Relaxed point defects in ZrScC (R3)

Each is one defect in a periodic cell, named by the atoms that it adds and removes. Nearby atoms may have rearranged, and its site needn't be the most stable one. Unless it was free, the lattice is the bulk crystal's, which may come from another functional.

O in place of one C atom (C27OSc28Zr28), relaxed in r2SCAN:
84
Lattice="0 10.1705 5.4322 8.8079 -5.0853 5.4322 8.8079 5.0853 -5.4322" pbc="T T T"
C 4.399 2.535 -2.695
C 8.813 10.173 -2.703
Sc 8.164 1.892 -1.267
Zr 11.39 2.888 -1.263
Zr 5.612 3.951 -1.27
Zr 8.811 5.089 -1.318
Sc 11.896 6.135 -1.264
Sc 6.365 7.239 -1.269
Zr 9.426 8.425 -1.266
O 3.134 1.109 0.048
C 11.94 1.092 0.029
C 6.275 2.165 0.03
C 15.109 2.167 0.026
C 9.435 3.27 -0.023
C 3.785 4.345 0.033
C 12.596 4.373 0.027
C 6.925 5.453 -0.027
C 10.069 6.539 -0.024
C 7.541 8.722 0.028
C 10.707 9.801 0.025
C 8.187 12.004 0.03
Zr 3.796 -0.814 1.293
Zr 12.588 -0.796 1.275
Sc 6.845 0.391 1.276
Sc 15.646 0.388 1.272
Sc 1.332 1.522 1.263
Sc 10.127 1.517 1.272
Sc 4.404 2.537 1.3
Sc 13.215 2.545 1.311
Zr 7.604 3.674 1.27
Zr 16.425 3.664 1.272
Zr 1.834 4.741 1.273
Zr 10.634 4.753 1.272
Sc 5.058 5.727 1.267
Sc 13.87 5.728 1.272
Zr 8.187 6.834 1.271
Sc 11.246 8.019 1.27
Sc 5.731 9.143 1.274
Sc 8.815 10.176 1.31
Zr 12.012 11.306 1.269
Zr 6.228 12.379 1.278
Sc 9.456 13.369 1.271
C 4.403 -2.525 2.722
C 8.809 5.085 2.728
Zr 11.38 -2.178 4.147
Zr 8.828 -0.013 4.118
Zr 4.4 7.649 4.117
Zr 13.213 7.627 4.124
Sc 8.175 -3.199 4.159
Zr 5.619 -1.138 4.169
Sc 11.895 1.034 4.166
Sc 6.368 2.15 4.163
Zr 9.425 3.335 4.166
Sc 3.768 4.441 4.16
Sc 12.573 4.435 4.167
Zr 6.991 5.433 4.166
Zr 15.799 5.432 4.167
Zr 1.212 6.503 4.164
Zr 10.019 6.491 4.168
Sc 7.487 8.678 4.164
Sc 16.297 8.668 4.162
Sc 1.974 9.779 4.172
Sc 10.773 9.779 4.164
Zr 5.037 10.966 4.155
Zr 13.824 10.968 4.162
C 9.452 -1.838 5.412
C 6.929 0.363 5.407
C 10.071 1.449 5.411
C 5.033 5.819 5.405
C 13.84 5.813 5.411
C 2.52 8.02 5.416
C 11.329 7.992 5.411
C 5.66 9.094 5.411
C 14.472 9.08 5.409
C 7.538 3.632 5.459
C 10.704 4.707 5.464
C 8.188 6.916 5.458
Zr 8.188 1.743 6.701
Sc 11.246 2.924 6.705
Sc 5.725 4.063 6.702
Sc 8.811 5.085 6.745
Zr 12.009 6.209 6.713
Zr 6.231 7.298 6.701
Sc 9.459 8.278 6.703
